Relaxed structures from a DFT study of interstitial H near the interface of Si3N4 on the polar faces of GaN

They can include metastable forms and reference structures, such as a clean host or a free molecule. Learned potentials proposed many of the starting structures, and made any amorphous part.

A periodic cell (Ga75H22N146Si50, charge +1), relaxed in r2SCAN:
293
Lattice="11.4786 0 0 -0.4415 11.4701 0 -0.2932 -0.2245 23.9293" pbc="T T T"
H 7.191 10.305 0.013
N 10.157 1.23 0.439
N 0.029 6.622 0.543
N 9.18 4.402 0.684
N 10.498 9.617 0.731
N 6.987 1.965 0.792
N 3.833 2.707 0.835
N 0.757 3.563 0.835
N 6.126 4.978 0.759
N 2.173 8.834 0.788
N 4.296 11.089 0.775
N 1.675 0.437 0.928
N 3.058 5.767 0.855
N 8.293 7.348 0.915
N 5.259 8.072 0.878
Ga 0.825 10.167 1.042
N 7.4 10.4 0.997
Ga 8.727 2.504 1.247
Ga 10.122 7.809 1.333
Ga 9.204 10.986 1.292
Ga 6.524 0.278 1.446
Ga 0.367 1.7 1.367
Ga 5.688 3.173 1.402
Ga 10.942 4.868 1.417
Ga 4.752 6.254 1.407
Ga 1.775 6.999 1.357
Ga 3.399 0.903 1.458
Ga 2.58 4.078 1.46
Ga 7.837 5.552 1.455
Ga 6.993 8.61 1.547
Ga 3.93 9.338 1.473
N 0.338 1.767 3.333
N 8.791 2.507 3.265
N 10.96 4.842 3.337
N 1.691 7.069 3.336
N 10.092 7.833 3.292
N 9.189 10.955 3.271
N 6.519 0.203 3.396
N 3.486 0.961 3.399
N 5.654 3.264 3.362
N 2.566 3.996 3.402
N 7.869 5.545 3.374
N 4.813 6.315 3.377
N 3.935 9.364 3.389
N 7.007 8.613 3.451
N 0.81 10.133 3.533
Ga 10.392 9.622 3.948
Ga 1.699 0.557 3.976
Ga 10.079 1.246 3.999
Ga 7.008 2.001 3.963
Ga 3.912 2.749 4.035
Ga 0.795 3.533 4.006
Ga 9.205 4.267 3.985
Ga 6.1 5.028 4.022
Ga 3.032 5.787 3.986
Ga -0.058 6.603 4.023
Ga 8.334 7.318 4.018
Ga 2.223 8.774 4.007
Ga 7.426 10.433 4.006
Ga 5.248 8.072 4.057
Ga 4.341 11.162 4.065
H 0.773 10.054 4.556
N 7.004 1.988 5.929
N 9.212 4.276 5.932
N 3.019 5.806 5.944
N 10.522 9.65 5.918
N 1.684 0.463 5.956
N 10.09 1.224 5.953
N 3.9 2.745 5.978
N 0.806 3.514 5.954
N 6.112 5.034 5.959
N -0.069 6.587 5.96
N 8.341 7.345 5.952
N 5.224 8.097 5.985
N 2.13 8.876 5.958
N 7.45 10.416 5.952
N 4.338 11.16 5.998
Ga 6.557 0.212 6.606
Ga 3.445 0.97 6.632
Ga 0.374 1.737 6.634
Ga 8.758 2.495 6.592
Ga 5.672 3.246 6.6
Ga 2.574 4.025 6.609
Ga 10.975 4.791 6.598
Ga 7.881 5.552 6.57
Ga 4.782 6.3 6.605
Ga 1.71 7.084 6.602
Ga 10.098 7.879 6.607
Ga 7.002 8.626 6.582
Ga 3.896 9.372 6.622
Ga 9.209 10.915 6.617
Ga 0.806 10.158 6.676
N 8.757 2.497 8.539
N 5.665 3.238 8.545
N 10.991 4.792 8.543
N 7.878 5.566 8.501
N 4.787 6.29 8.546
N 1.716 7.09 8.536
N 10.108 7.908 8.55
N 6.995 8.628 8.519
N 6.545 0.195 8.56
N 3.443 0.967 8.58
N 0.387 1.728 8.599
N 2.575 4.019 8.56
N 3.89 9.357 8.553
N 0.815 10.149 8.61
N 9.213 10.909 8.57
Ga 9.203 4.302 9.135
Ga -0.056 6.602 9.146
Ga 8.333 7.354 9.127
Ga 5.234 8.082 9.148
Ga 10.083 1.229 9.204
Ga 6.992 1.98 9.195
Ga 3.897 2.752 9.225
Ga 6.127 5.018 9.164
Ga 3.013 5.8 9.206
Ga 2.138 8.854 9.239
Ga 7.441 10.398 9.195
Ga 4.317 11.142 9.185
Ga 1.707 0.451 9.3
Ga 0.831 3.516 9.251
Ga 10.537 9.68 9.302
N 8.345 7.377 11.038
N 10.062 1.242 11.139
N 9.197 4.34 11.054
N 6.141 4.984 11.11
N 3.005 5.801 11.147
N -0.059 6.635 11.061
N 5.246 8.047 11.079
N 4.276 11.093 11.116
N 6.992 1.96 11.158
N 3.896 2.756 11.175
N 0.827 3.527 11.242
N 2.147 8.831 11.186
N 7.429 10.394 11.158
N 1.716 0.428 11.273
N 10.553 9.742 11.322
Ga 6.476 0.155 11.72
Ga 8.773 2.564 11.703
Ga 10.96 4.867 11.66
Ga 7.87 5.622 11.722
Ga 4.797 6.25 11.71
Ga 10.092 7.896 11.739
Ga 6.999 8.587 11.709
Ga 5.668 3.216 11.782
Ga 1.676 7.048 11.824
Ga 3.934 9.282 11.761
Ga 3.49 0.964 11.873
Ga 0.348 1.712 11.861
Ga 2.604 4.051 11.93
Ga 9.124 11.001 11.88
Ga 0.929 10.102 12.02
H 0.205 1.517 13.396
N 6.104 -0.011 13.55
H 3.756 1.114 13.45
N 8.946 2.947 13.553
N 10.794 5.196 13.589
N 8.083 5.772 13.635
N 5.014 6.097 13.604
N 10 7.816 13.634
N 6.986 8.279 13.596
N 1.404 7.119 13.743
N 4.061 8.676 13.747
N 2.954 4.269 13.802
N 9.029 -0.015 13.933
N 5.582 3.128 13.867
H -0.014 4.53 14.007
N 1.569 9.808 13.96
H 6.554 3.377 14.088
Si 9.15 4.568 14.086
H 4.266 9.613 14.131
Si 8.403 7.415 14.152
Si 5.498 7.604 14.198
Si -0.216 6.831 14.269
Si 4.56 4.642 14.359
H 0.448 2.654 14.455
Si 2.386 8.329 14.484
H 9.326 10.958 14.484
Si 5.603 1.321 14.579
Si 6.962 11.163 14.619
Si 8.837 1.708 14.713
N 0.553 3.393 15.155
N 7.259 1.363 15.282
Si 2.177 3.896 15.269
Si 0.896 10.591 15.253
N 1.522 0.798 15.505
N 10.671 10.636 15.677
N 9.205 4.321 15.753
N 4.658 0.448 15.906
N 10.098 1.828 15.912
N 3.371 2.729 15.851
N 5.696 7.638 15.909
N 8.472 7.851 15.859
N 6.592 10.163 15.929
N -0.384 6.781 16.019
N 4.715 4.823 16.09
Si 10.615 3.452 16.176
N 2.807 8.033 16.173
Si -0.101 0.797 16.279
Si 3.022 1.166 16.279
H 9.044 5.11 16.364
N 1.957 5.245 16.4
Si 7.041 8.577 16.443
Si 9.808 7.576 16.899
Si 4.378 7.917 16.904
N 1.291 10.02 16.896
Si 5.273 10.853 16.918
Si 4.543 3.331 16.982
H 6.426 2.049 17.066
Si 3.452 5.383 17.203
Si 0.505 5.743 17.153
Si -0.362 10.188 17.297
N 4.251 9.567 17.535
N 11.076 4.2 17.618
Si 2.514 9.16 17.601
N 5.7 2.349 17.723
H 6.808 6.039 17.849
N 2.595 1.339 17.929
N 10.307 8.906 17.944
N -0.142 0.306 18.004
N 9.398 6.426 18.092
N 4.067 6.687 18.105
N 6.859 0.107 18.176
N 3.502 3.992 18.202
N 7.09 8.755 18.157
H 2.04 0.601 18.336
H 8.75 2.129 18.637
N 0.61 6.736 18.592
Si 7.929 5.983 18.8
Si 2.672 2.72 18.933
Si 7.377 10.348 18.881
N 9.641 2.195 19.125
Si 10.064 3.876 19.053
Si 5.923 1.262 19.151
N 8.357 4.417 19.341
N 2.112 8.84 19.339
Si 10.362 0.674 19.412
Si 10.57 6.5 19.371
N 8.983 10.66 19.509
Si 10.117 9.286 19.645
Si 6.505 8.114 19.719
Si 4.279 6.266 19.825
Si 1.611 7.258 19.941
N 4.982 -0.078 19.958
N 1.299 3.017 19.968
N 3.807 2.293 20.127
N 10.93 4.968 20.082
N 5.432 4.893 20.174
N 2.568 5.85 20.278
N 7.503 6.855 20.256
N 9.91 7.759 20.322
N 4.898 7.913 20.277
N 6.645 9.742 20.322
N 6.399 2.462 20.373
Si 7.116 4.026 20.435
N 2.144 0.307 20.513
Si 1.129 4.645 20.609
N -0.024 9.878 20.608
Si 1.721 10.052 20.583
Si 3.777 0.733 20.792
Si 4.896 3.358 20.753
Si 4.786 9.723 20.802
Si 1.131 1.588 21.049
N 10.989 0.928 21.134
H -0.384 10.698 21.113
Si 8.701 7.368 21.469
H 0.165 8.223 21.525
N 0.712 7.362 21.574
N 3.14 9.861 21.686
Si 7.27 10.09 21.914
N 8.363 0.283 22.145
N 7.362 4.294 22.176
N 0.779 4.819 22.324
N 8.232 8.751 22.329
N 4.514 3.63 22.414
N 9.548 6.021 22.369
N 5.538 10.137 22.41
H 7.558 0.826 22.48
N 4.074 0.93 22.474
Si 9.801 1.259 22.479
N 1.667 2.279 22.547
N 10.118 3.029 22.52
H 5.494 6.119 22.564
Si -0.162 6.226 22.639
Si 8.966 4.392 22.833
Si 5.784 4.719 22.934
Si 4.057 10.821 22.948
Si 3.427 2.4 23.039
Si 0.378 3.343 23.038
H 1.999 8.53 23.699
H 9.994 9.325 23.651
H 7.944 7.27 23.833
H 5.011 7.896 23.788

A periodic cell (Ga75H22N146Si50, charge +1), relaxed in r2SCAN:
293
Lattice="11.4786 0 0 -0.4415 11.4701 0 -0.2932 -0.2245 23.9293" pbc="T T T"
H 7.065 10.29 -0.001
N 10.153 1.247 0.413
N 0.038 6.606 0.521
N 9.178 4.403 0.683
N 1.682 0.447 0.814
N 6.982 1.962 0.801
N 3.831 2.709 0.836
N 0.757 3.555 0.829
N 6.116 4.972 0.762
N 2.171 8.838 0.791
N 10.512 9.623 0.778
N 4.289 11.086 0.781
N 3.046 5.767 0.865
N 8.252 7.333 0.881
N 5.244 8.07 0.888
N 7.359 10.392 0.965
Ga 8.723 2.507 1.242
Ga 10.093 7.756 1.208
Ga 9.15 11.009 1.174
Ga 0.39 1.677 1.347
Ga 0.877 10.185 1.271
Ga 3.369 0.904 1.449
Ga 5.678 3.169 1.405
Ga 10.946 4.853 1.415
Ga 4.741 6.251 1.41
Ga 1.776 7.019 1.357
Ga 6.502 0.279 1.455
Ga 2.575 4.076 1.462
Ga 7.824 5.54 1.455
Ga 6.976 8.606 1.544
Ga 3.909 9.335 1.489
N 10.072 7.787 3.215
N 9.164 10.96 3.205
N 0.346 1.73 3.328
N 8.788 2.499 3.265
N 10.961 4.824 3.335
N 1.68 7.091 3.344
N 0.798 10.116 3.312
N 6.517 0.194 3.405
N 3.452 0.938 3.403
N 5.642 3.254 3.367
N 2.56 3.997 3.405
N 7.863 5.541 3.375
N 4.805 6.313 3.381
N 6.991 8.609 3.449
N 3.886 9.361 3.41
Ga 10.469 9.618 3.351
Ga 1.664 0.447 3.991
Ga 10.083 1.237 3.979
Ga 7.002 1.996 3.962
Ga 3.89 2.729 4.029
Ga 0.797 3.502 3.999
Ga 9.203 4.262 3.981
Ga 6.088 5.023 4.021
Ga 3.016 5.801 3.982
Ga -0.056 6.591 4.002
Ga 8.325 7.323 4.007
Ga 2.104 8.853 4.027
Ga 7.429 10.421 4.001
Ga 5.213 8.078 4.055
Ga 4.327 11.154 4.06
H 10.798 9.809 5.219
N 10.093 1.218 5.944
N 7.008 1.987 5.93
N 9.215 4.276 5.93
N 3.018 5.808 5.945
N -0.067 6.586 5.948
N 8.354 7.35 5.945
N 1.688 0.447 5.966
N 3.901 2.745 5.977
N 0.808 3.503 5.953
N 6.114 5.034 5.959
N 5.233 8.095 5.986
N 2.127 8.883 5.975
N 7.464 10.415 5.951
N 4.341 11.158 6.001
N 10.567 9.669 6.195
Ga 6.557 0.211 6.604
Ga 3.453 0.974 6.631
Ga 0.38 1.728 6.637
Ga 8.761 2.497 6.588
Ga 5.674 3.245 6.597
Ga 2.576 4.024 6.606
Ga 10.981 4.783 6.593
Ga 7.882 5.551 6.566
Ga 4.783 6.299 6.605
Ga 1.713 7.086 6.603
Ga 10.1 7.83 6.641
Ga 7.008 8.625 6.583
Ga 3.907 9.367 6.62
Ga 0.906 10.178 6.75
Ga 9.178 10.956 6.67
N 8.766 2.497 8.537
N 5.672 3.238 8.543
N 10.998 4.793 8.541
N 7.885 5.569 8.498
N 4.792 6.29 8.547
N 1.721 7.092 8.54
N 7.005 8.629 8.521
N 6.552 0.193 8.561
N 3.449 0.969 8.583
N 0.394 1.724 8.605
N 2.581 4.019 8.56
N 10.114 7.902 8.571
N 3.899 9.356 8.555
N 9.213 10.917 8.604
N 0.846 10.156 8.672
Ga 9.21 4.303 9.134
Ga 8.336 7.353 9.14
Ga 10.091 1.237 9.223
Ga 6.998 1.98 9.195
Ga 3.905 2.754 9.226
Ga 6.133 5.018 9.163
Ga 3.019 5.799 9.207
Ga -0.045 6.598 9.159
Ga 5.242 8.081 9.151
Ga 7.44 10.397 9.212
Ga 4.322 11.142 9.188
Ga 1.721 0.461 9.331
Ga 0.838 3.516 9.252
Ga 2.157 8.847 9.266
Ga 10.551 9.683 9.317
N 8.351 7.377 11.047
N 9.204 4.341 11.054
N 6.149 4.985 11.11
N 3.013 5.8 11.148
N -0.05 6.634 11.071
N 5.253 8.048 11.082
N 4.282 11.094 11.12
N 10.07 1.245 11.153
N 6.999 1.961 11.158
N 3.904 2.757 11.177
N 0.833 3.528 11.245
N 2.16 8.827 11.207
N 7.434 10.393 11.169
N 1.726 0.436 11.3
N 10.56 9.744 11.335
Ga 6.482 0.157 11.725
Ga 8.777 2.567 11.708
Ga 10.965 4.866 11.666
Ga 7.877 5.622 11.727
Ga 4.804 6.251 11.712
Ga 10.099 7.896 11.746
Ga 7.004 8.586 11.718
Ga 5.676 3.219 11.784
Ga 1.686 7.044 11.836
Ga 3.946 9.283 11.774
Ga 3.503 0.969 11.884
Ga 0.354 1.718 11.878
Ga 2.611 4.052 11.932
Ga 9.13 11.002 11.891
Ga 0.94 10.102 12.032
H 0.2 1.527 13.411
H 3.79 1.127 13.461
N 6.11 -0.015 13.552
N 8.948 2.949 13.557
N 10.799 5.195 13.594
N 8.088 5.773 13.64
N 5.021 6.097 13.605
N 10.006 7.816 13.639
N 6.992 8.278 13.602
N 2.96 4.269 13.803
N 1.411 7.117 13.752
N 4.07 8.676 13.755
N 9.034 -0.014 13.937
N 5.59 3.13 13.866
H -0.009 4.529 14.014
N 1.578 9.807 13.965
H 6.561 3.378 14.091
Si 9.155 4.569 14.092
H 4.274 9.611 14.144
Si 8.409 7.415 14.158
Si 5.505 7.603 14.204
Si -0.21 6.83 14.274
Si 4.567 4.642 14.359
H 0.453 2.656 14.458
Si 2.393 8.327 14.491
H 9.333 10.96 14.49
Si 5.602 1.319 14.577
Si 6.967 11.164 14.623
Si 8.84 1.709 14.716
N 0.559 3.394 15.159
N 7.261 1.363 15.282
Si 2.184 3.897 15.272
Si 0.903 10.591 15.256
N 1.529 0.799 15.503
N 10.678 10.636 15.677
N 3.379 2.728 15.85
N 9.209 4.321 15.758
N 4.663 0.445 15.906
N 10.103 1.829 15.912
N 5.702 7.637 15.914
N 8.477 7.852 15.863
N 6.597 10.163 15.932
N -0.379 6.78 16.022
N 4.722 4.823 16.09
Si 10.62 3.453 16.18
N 2.813 8.033 16.178
Si -0.095 0.798 16.278
Si 3.029 1.166 16.279
H 9.05 5.111 16.37
N 1.964 5.246 16.401
Si 7.046 8.578 16.447
Si 9.814 7.577 16.902
Si 4.384 7.918 16.908
N 1.297 10.022 16.898
Si 5.279 10.854 16.921
Si 4.551 3.33 16.982
H 6.433 2.047 17.066
Si 3.46 5.383 17.204
Si 0.512 5.742 17.155
Si -0.357 10.19 17.298
N 4.257 9.568 17.537
N 11.082 4.202 17.619
Si 2.52 9.162 17.604
N 5.708 2.349 17.723
H 6.814 6.04 17.85
N 2.602 1.338 17.927
N 10.313 8.908 17.944
N -0.137 0.309 18.002
N 9.404 6.427 18.093
N 4.075 6.687 18.106
N 6.864 0.109 18.177
N 3.51 3.991 18.201
N 7.095 8.756 18.159
H 2.052 0.599 18.337
H 8.752 2.132 18.634
N 0.615 6.738 18.591
Si 7.934 5.985 18.802
Si 2.681 2.719 18.93
Si 7.381 10.349 18.883
N 9.644 2.197 19.12
Si 10.068 3.878 19.055
Si 5.926 1.263 19.153
N 8.362 4.42 19.345
N 2.116 8.842 19.34
Si 10.366 0.677 19.408
Si 10.576 6.502 19.372
N 8.988 10.662 19.507
Si 10.122 9.289 19.646
Si 6.509 8.116 19.721
Si 4.285 6.267 19.827
Si 1.617 7.258 19.938
N 4.987 -0.077 19.959
N 1.305 3.016 19.957
N 3.816 2.291 20.123
N 10.937 4.969 20.081
N 5.436 4.893 20.176
N 2.575 5.849 20.273
N 7.507 6.856 20.258
N 9.914 7.762 20.32
N 4.902 7.914 20.279
N 6.649 9.744 20.324
N 6.405 2.463 20.375
Si 7.118 4.029 20.437
N 2.15 0.308 20.509
Si 1.139 4.642 20.602
N -0.02 9.88 20.609
Si 1.725 10.054 20.585
Si 3.783 0.732 20.794
Si 4.9 3.358 20.754
Si 4.789 9.725 20.805
Si 1.138 1.59 21.045
N 10.993 0.935 21.126
H -0.379 10.697 21.118
Si 8.706 7.373 21.467
H 0.175 8.224 21.522
N 0.718 7.361 21.563
N 3.144 9.863 21.684
Si 7.274 10.091 21.916
N 8.367 0.286 22.139
N 7.363 4.297 22.179
N 0.791 4.817 22.315
N 8.233 8.752 22.33
N 4.514 3.63 22.413
N 9.553 6.025 22.366
N 5.539 10.139 22.412
H 7.56 0.83 22.467
N 4.081 0.931 22.475
Si 9.804 1.272 22.463
N 1.676 2.289 22.534
N 10.121 3.04 22.509
H 5.494 6.12 22.57
Si -0.15 6.22 22.622
Si 8.968 4.396 22.83
Si 5.781 4.718 22.936
Si 3.426 2.398 23.04
Si 0.385 3.345 23.031
Si 4.051 10.82 22.954
H 1.968 8.582 23.7
H 10.127 9.377 23.682
H 7.856 7.251 23.801
H 4.984 7.899 23.797

A periodic cell (Ga75H22N146Si50, charge +1), relaxed in r2SCAN:
293
Lattice="11.4786 0 0 -0.4415 11.4701 0 -0.2932 -0.2245 23.9293" pbc="T T T"
H 7.253 10.301 0.021
N 10.164 1.232 0.444
N 0.036 6.628 0.542
N 9.189 4.403 0.685
N 1.69 0.439 0.84
N 7 1.968 0.798
N 3.844 2.714 0.835
N 0.766 3.567 0.835
N 6.14 4.98 0.76
N 2.177 8.856 0.822
N 10.54 9.635 0.775
N 4.31 11.098 0.774
N 3.069 5.769 0.862
N 8.315 7.354 0.927
N 5.282 8.072 0.877
N 7.423 10.404 1.011
Ga 8.745 2.5 1.241
Ga 1.79 7.018 1.332
Ga 10.143 7.838 1.342
Ga 9.237 10.976 1.307
Ga 6.536 0.276 1.434
Ga 3.38 0.905 1.441
Ga 0.403 1.683 1.35
Ga 5.696 3.173 1.397
Ga 10.954 4.874 1.411
Ga 4.764 6.256 1.398
Ga 3.942 9.339 1.446
Ga 0.841 10.188 1.353
Ga 2.587 4.079 1.454
Ga 7.853 5.558 1.452
Ga 7.012 8.613 1.549
N 0.358 1.741 3.335
N 8.801 2.505 3.267
N 10.973 4.833 3.337
N 1.703 7.083 3.335
N 10.117 7.85 3.314
N 0.825 10.124 3.347
N 9.227 10.938 3.296
N 6.54 0.198 3.395
N 3.477 0.948 3.398
N 5.658 3.26 3.363
N 2.574 3.998 3.402
N 7.882 5.551 3.377
N 4.822 6.314 3.376
N 3.945 9.369 3.379
N 7.012 8.61 3.458
Ga 7.018 1.999 3.948
Ga 2.172 8.866 3.87
Ga 1.685 0.456 3.97
Ga 10.093 1.24 3.987
Ga 3.908 2.735 4.018
Ga 0.806 3.51 3.99
Ga 9.214 4.266 3.975
Ga 6.111 5.026 4.011
Ga 3.035 5.797 3.964
Ga -0.046 6.596 4.004
Ga 8.36 7.333 4.01
Ga 5.245 8.073 4.036
Ga 10.534 9.653 3.963
Ga 7.46 10.427 3.995
Ga 4.352 11.167 4.032
H 1.044 8.623 5.627
N 7.001 1.981 5.924
N 0.809 3.522 5.949
N 9.213 4.273 5.929
N 3.041 5.775 5.938
N 2.011 8.832 5.918
N 10.546 9.654 5.942
N 1.687 0.492 5.955
N 10.09 1.222 5.954
N 3.91 2.736 5.971
N 6.121 5.032 5.955
N -0.055 6.59 5.964
N 8.343 7.347 5.955
N 5.198 8.091 5.977
N 7.445 10.409 5.951
N 4.318 11.146 5.982
Ga 6.556 0.209 6.595
Ga 3.447 0.977 6.627
Ga 0.363 1.761 6.628
Ga 8.756 2.49 6.586
Ga 5.678 3.243 6.592
Ga 2.583 3.996 6.603
Ga 10.968 4.785 6.592
Ga 7.886 5.551 6.564
Ga 4.793 6.283 6.603
Ga 10.096 7.88 6.617
Ga 7.001 8.622 6.574
Ga 3.946 9.387 6.626
Ga 9.199 10.915 6.611
Ga 1.731 6.952 6.657
Ga 0.741 10.294 6.715
N 8.752 2.494 8.535
N 5.663 3.235 8.54
N 10.987 4.79 8.54
N 7.877 5.564 8.498
N 4.783 6.283 8.544
N 6.983 8.625 8.514
N 3.864 9.349 8.531
N 6.533 0.188 8.552
N 3.437 0.965 8.577
N 0.382 1.729 8.598
N 2.574 4.013 8.559
N 1.715 7.076 8.559
N 10.105 7.907 8.558
N 0.806 10.161 8.628
N 9.206 10.907 8.568
Ga 9.199 4.297 9.133
Ga 8.324 7.351 9.127
Ga 5.226 8.073 9.146
Ga 10.078 1.227 9.203
Ga 6.987 1.976 9.191
Ga 3.898 2.749 9.227
Ga 6.129 5.012 9.164
Ga 3.02 5.783 9.225
Ga -0.071 6.594 9.157
Ga 2.119 8.853 9.241
Ga 7.433 10.396 9.193
Ga 4.307 11.142 9.185
Ga 1.703 0.463 9.318
Ga 0.828 3.515 9.253
Ga 10.523 9.68 9.314
N 8.339 7.376 11.036
N 10.057 1.24 11.138
N 9.194 4.338 11.052
N 6.138 4.982 11.109
N -0.064 6.632 11.066
N 5.237 8.046 11.073
N 4.27 11.087 11.111
N 6.988 1.957 11.153
N 3.893 2.752 11.175
N 0.824 3.525 11.244
N 3.004 5.796 11.156
N 2.14 8.829 11.183
N 7.423 10.393 11.155
N 1.711 0.429 11.28
N 10.546 9.742 11.327
Ga 6.47 0.154 11.72
Ga 8.768 2.563 11.703
Ga 10.955 4.863 11.666
Ga 7.868 5.621 11.723
Ga 4.796 6.248 11.715
Ga 10.085 7.894 11.743
Ga 6.993 8.586 11.708
Ga 5.665 3.213 11.784
Ga 1.671 7.045 11.828
Ga 3.927 9.279 11.766
Ga 3.485 0.961 11.879
Ga 0.341 1.712 11.867
Ga 2.601 4.045 11.938
Ga 9.117 11.001 11.886
Ga 0.924 10.101 12.028
H 0.195 1.514 13.4
N 6.102 -0.005 13.549
H 3.736 1.107 13.451
N 8.942 2.947 13.551
N 10.791 5.195 13.591
N 8.08 5.772 13.635
N 5.014 6.098 13.604
N 9.996 7.816 13.634
N 6.982 8.278 13.592
N 1.401 7.121 13.743
N 4.058 8.677 13.745
N 2.952 4.271 13.803
N 9.028 -0.016 13.931
N 5.581 3.127 13.867
H -0.018 4.53 14.014
N 1.565 9.808 13.958
H 6.553 3.378 14.087
Si 9.147 4.568 14.088
H 4.262 9.612 14.133
Si 8.399 7.415 14.155
Si 5.496 7.605 14.2
Si -0.22 6.831 14.272
Si 4.558 4.643 14.362
H 0.449 2.653 14.458
Si 2.382 8.329 14.488
H 9.326 10.958 14.484
Si 5.608 1.324 14.588
Si 6.961 11.163 14.619
Si 8.839 1.709 14.713
N 0.551 3.397 15.154
N 7.262 1.363 15.282
Si 2.176 3.899 15.273
Si 0.895 10.593 15.254
N 1.522 0.8 15.503
N 10.67 10.638 15.676
N 3.371 2.731 15.849
N 9.202 4.32 15.753
N 4.659 0.451 15.905
N 10.099 1.83 15.908
N 5.694 7.641 15.908
N 8.469 7.852 15.858
N 6.59 10.164 15.926
N -0.386 6.783 16.018
N 4.713 4.825 16.09
Si 10.614 3.454 16.178
N 2.805 8.035 16.171
Si -0.101 0.798 16.283
Si 3.022 1.169 16.28
H 9.039 5.108 16.367
N 1.956 5.25 16.399
Si 7.039 8.579 16.446
Si 9.806 7.578 16.901
Si 4.376 7.92 16.905
N 1.29 10.021 16.894
Si 5.274 10.856 16.921
Si 4.542 3.333 16.984
H 6.43 2.057 17.069
Si 3.45 5.386 17.205
Si 0.503 5.745 17.156
Si -0.363 10.19 17.298
N 4.25 9.57 17.532
N 11.076 4.203 17.617
Si 2.512 9.162 17.605
N 5.7 2.353 17.722
H 6.811 6.037 17.842
N 2.594 1.343 17.928
N 10.304 8.908 17.942
N -0.142 0.308 18.003
N 9.399 6.427 18.091
N 4.066 6.691 18.104
N 6.859 0.111 18.172
N 3.499 3.995 18.2
N 7.089 8.758 18.156
H 2.047 0.603 18.34
N 0.608 6.741 18.591
H 8.746 2.131 18.652
Si 7.928 5.982 18.798
Si 2.672 2.724 18.935
Si 7.377 10.351 18.882
N 9.646 2.197 19.123
Si 10.065 3.878 19.055
Si 5.921 1.265 19.151
N 8.359 4.417 19.338
N 2.111 8.844 19.338
Si 10.365 0.676 19.418
Si 10.569 6.505 19.374
N 8.983 10.663 19.507
Si 10.115 9.289 19.647
Si 6.506 8.116 19.721
Si 4.28 6.269 19.827
Si 1.61 7.262 19.942
N 4.982 -0.073 19.953
N 1.298 3.02 19.964
N 3.811 2.296 20.124
N 10.931 4.971 20.08
N 5.433 4.895 20.17
N 2.569 5.853 20.275
N 7.502 6.853 20.252
N 9.904 7.763 20.322
N 4.898 7.916 20.276
N 6.645 9.746 20.32
N 6.402 2.464 20.371
Si 7.119 4.027 20.435
N 2.146 0.312 20.509
Si 1.129 4.647 20.611
N -0.024 9.882 20.603
Si 1.721 10.058 20.585
Si 3.779 0.735 20.792
Si 4.898 3.361 20.753
Si 4.785 9.727 20.803
N 10.993 0.93 21.136
Si 1.134 1.592 21.052
H -0.384 10.695 21.117
Si 8.696 7.367 21.471
H 0.169 8.23 21.524
N 0.71 7.365 21.567
N 3.142 9.87 21.68
Si 7.266 10.089 21.916
N 8.368 0.28 22.147
N 7.369 4.293 22.175
N 0.779 4.826 22.323
N 8.21 8.741 22.329
N 4.521 3.635 22.414
N 9.549 6.022 22.367
N 5.537 10.141 22.408
H 7.564 0.825 22.481
N 4.082 0.937 22.47
Si 9.807 1.255 22.49
N 1.678 2.296 22.538
N 10.125 3.03 22.521
H 5.503 6.12 22.564
Si -0.161 6.233 22.64
Si 8.973 4.392 22.833
Si 5.793 4.72 22.934
Si 4.058 10.827 22.949
Si 3.432 2.404 23.039
Si 0.384 3.348 23.038
H 1.937 8.628 23.727
H 10.16 9.388 23.684
H 7.971 7.285 23.845
H 5.04 7.895 23.786
